Relaxed structures: F-43m GaAs(110) on Cm AlGa3N4(010) [wurtzite (11-20)]

5 cells of GaAs(110) on 2 of AlGa3N4(010), with [001] along [001]; the film is strained by +2.9% and −3.1% in the plane and +0.7% along its normal. The learned potential PET-MAD placed the film on the substrate, for up to three pairs of terminations. DFT then relaxed up to 6 Å on each side of the interface, with the rest of the substrate held and the rest of the film rigid, and the same atoms of each slab alone.

The strained slab of F-43m GaAs(110) alone (60 As and 60 Ga atoms), relaxed in r2SCAN+rVV10:
120
Lattice="5.4754 0 0 0.0019 20.5485 0 0 0 35.84" pbc="T T F"
As 1.044 2.1 6.607
As 1.044 6.209 6.607
As 1.045 10.319 6.607
As 1.045 14.429 6.608
As 1.045 18.539 6.608
Ga 2.201 0.045 7.26
Ga 2.201 4.156 7.261
Ga 2.202 8.265 7.261
Ga 2.201 12.375 7.26
Ga 2.202 16.485 7.26
Ga 5.361 2.103 8.785
Ga 5.36 6.212 8.784
Ga 5.36 10.322 8.784
Ga 5.36 14.432 8.785
Ga 5.36 18.541 8.785
As 3.995 0.049 8.882
As 3.995 4.157 8.881
As 3.996 8.267 8.881
As 3.996 12.377 8.881
As 3.995 16.486 8.881
Ga 2.597 0.05 10.897
As 1.234 2.105 10.863
Ga 2.597 4.16 10.896
As 1.233 6.215 10.863
Ga 2.597 8.27 10.896
As 1.233 10.325 10.862
Ga 2.598 12.38 10.896
As 1.234 14.435 10.863
Ga 2.599 16.489 10.897
As 1.234 18.544 10.863
As 3.994 0.05 12.891
Ga 5.347 2.104 12.891
As 3.994 4.16 12.891
Ga 5.348 6.214 12.891
As 3.994 8.27 12.891
Ga 5.348 10.324 12.891
As 3.995 12.379 12.891
Ga 5.348 14.433 12.891
As 3.995 16.489 12.891
Ga 5.349 18.543 12.891
Ga 2.609 0.049 14.903
As 1.256 2.105 14.903
Ga 2.61 4.159 14.903
As 1.256 6.215 14.903
Ga 2.61 8.269 14.903
As 1.257 10.324 14.903
Ga 2.611 12.379 14.903
As 1.257 14.434 14.903
Ga 2.611 16.488 14.903
As 1.258 18.544 14.903
As 3.994 0.05 16.915
Ga 5.347 2.104 16.915
As 3.994 4.16 16.915
Ga 5.348 6.214 16.915
As 3.994 8.27 16.915
Ga 5.348 10.324 16.915
As 3.995 12.379 16.915
Ga 5.348 14.433 16.915
As 3.995 16.489 16.915
Ga 5.349 18.543 16.915
Ga 2.609 0.049 18.926
As 1.256 2.105 18.926
Ga 2.61 4.159 18.926
As 1.256 6.215 18.926
Ga 2.61 8.269 18.926
As 1.257 10.324 18.926
Ga 2.611 12.379 18.926
As 1.257 14.434 18.926
Ga 2.611 16.488 18.926
As 1.258 18.544 18.926
As 3.994 0.05 20.938
Ga 5.347 2.104 20.938
As 3.994 4.16 20.938
Ga 5.348 6.214 20.938
As 3.994 8.27 20.938
Ga 5.348 10.324 20.938
As 3.995 12.379 20.938
Ga 5.348 14.433 20.938
As 3.995 16.489 20.938
Ga 5.349 18.543 20.938
Ga 2.609 0.049 22.95
As 1.256 2.105 22.95
Ga 2.61 4.159 22.95
As 1.256 6.215 22.95
Ga 2.61 8.269 22.95
As 1.257 10.324 22.95
Ga 2.611 12.379 22.95
As 1.257 14.434 22.95
Ga 2.611 16.488 22.95
As 1.258 18.544 22.95
Ga 5.333 2.105 24.945
Ga 5.333 6.215 24.945
Ga 5.334 10.324 24.945
Ga 5.334 14.434 24.945
Ga 5.335 18.544 24.945
As 3.969 0.05 24.978
As 3.969 4.16 24.978
As 3.97 8.27 24.978
As 3.97 12.379 24.978
As 3.97 16.489 24.978
As 1.259 2.102 26.958
As 1.259 6.212 26.958
As 1.26 10.322 26.958
As 1.26 14.431 26.958
As 1.26 18.541 26.958
Ga 2.622 0.048 27.056
Ga 2.623 4.157 27.056
Ga 2.623 8.267 27.056
Ga 2.623 12.377 27.056
Ga 2.624 16.486 27.056
Ga 4.94 2.101 28.58
Ga 4.941 6.211 28.58
Ga 4.941 10.32 28.58
Ga 4.941 14.43 28.58
Ga 4.942 18.54 28.58
As 3.784 0.045 29.233
As 3.784 4.154 29.233
As 3.784 8.264 29.233
As 3.785 12.374 29.233
As 3.785 16.484 29.233
